Relaxed structures: Pnma Ca2Si(100) on Fm-3m MgO(100)

2 cells of Ca2Si(100) on 10 of MgO(100), with [010] along [01-2]; the film is strained by +4.0% and −2.7% in the plane and −0.7% along its normal. The learned potential PET-MAD placed the film on the substrate, for up to three pairs of terminations. DFT then relaxed up to 6 Å on each side of the interface, with the rest of the substrate held and the rest of the film rigid, and the same atoms of each slab alone.

The strained slab of Pnma Ca2Si(100) alone (48 Ca and 24 Si atoms), relaxed in r2SCAN+rVV10:
72
Lattice="2.9591 8.8772 0 -8.8772 2.9591 0 0 0 35.84" pbc="T T F"
Ca -7.261 6.53 7.082
Ca -5.781 10.968 7.082
Ca -3.751 5.36 7.548
Ca -2.271 9.799 7.547
Si -6.368 3.766 8.232
Si -4.888 8.205 8.231
Si -1.11 4.48 8.62
Si 0.37 8.919 8.62
Ca -0.341 1.758 9.252
Ca 1.139 6.196 9.252
Ca -3.664 2.865 10.123
Ca -2.184 7.304 10.123
Ca -6.099 6.143 10.516
Ca -4.619 10.581 10.516
Ca -0.723 4.351 11.577
Ca 0.757 8.79 11.578
Si 0.211 1.573 12.272
Si -3.534 5.29 12.263
Si 1.69 6.012 12.272
Si -2.054 9.728 12.263
Ca -5.895 3.607 12.971
Ca -4.416 8.046 12.971
Ca -2.399 2.445 13.994
Ca -0.919 6.884 13.994
Ca -7.372 6.565 14.285
Ca -5.893 11.004 14.285
Ca -3.873 5.404 15.304
Ca -2.393 9.843 15.304
Si -6.229 3.713 16.013
Si -1.052 4.457 16.033
Si -4.749 8.152 16.013
Si 0.427 8.895 16.033
Ca -0.173 1.705 16.739
Ca 1.307 6.143 16.739
Ca -3.671 2.868 17.759
Ca -2.191 7.306 17.759
Ca -6.098 6.143 18.052
Ca -4.618 10.581 18.052
Ca -0.715 4.347 19.073
Ca 0.765 8.785 19.073
Si 0.161 1.595 19.785
Si -3.534 5.29 19.8
Si 1.641 6.033 19.785
Si -2.054 9.728 19.8
Ca -5.895 3.607 20.509
Ca -4.416 8.046 20.509
Ca -2.399 2.445 21.532
Ca -0.919 6.884 21.532
Ca -7.372 6.565 21.823
Ca -5.893 11.004 21.823
Ca -3.873 5.404 22.842
Ca -2.393 9.843 22.842
Si -6.229 3.713 23.55
Si -1.052 4.457 23.571
Si -4.749 8.152 23.55
Si 0.427 8.895 23.571
Ca -0.161 1.693 24.238
Ca 1.318 6.132 24.238
Ca -3.645 2.86 25.304
Ca -2.165 7.298 25.304
Ca -6.094 6.135 25.661
Ca -4.615 10.574 25.661
Ca -0.531 4.282 26.544
Ca 0.948 8.721 26.544
Si 0.23 1.561 27.223
Si 1.71 6 27.223
Si -3.379 5.23 27.578
Si -1.899 9.668 27.578
Ca -5.992 3.632 28.227
Ca -4.512 8.071 28.227
Ca -2.479 2.463 28.717
Ca -1 6.902 28.717
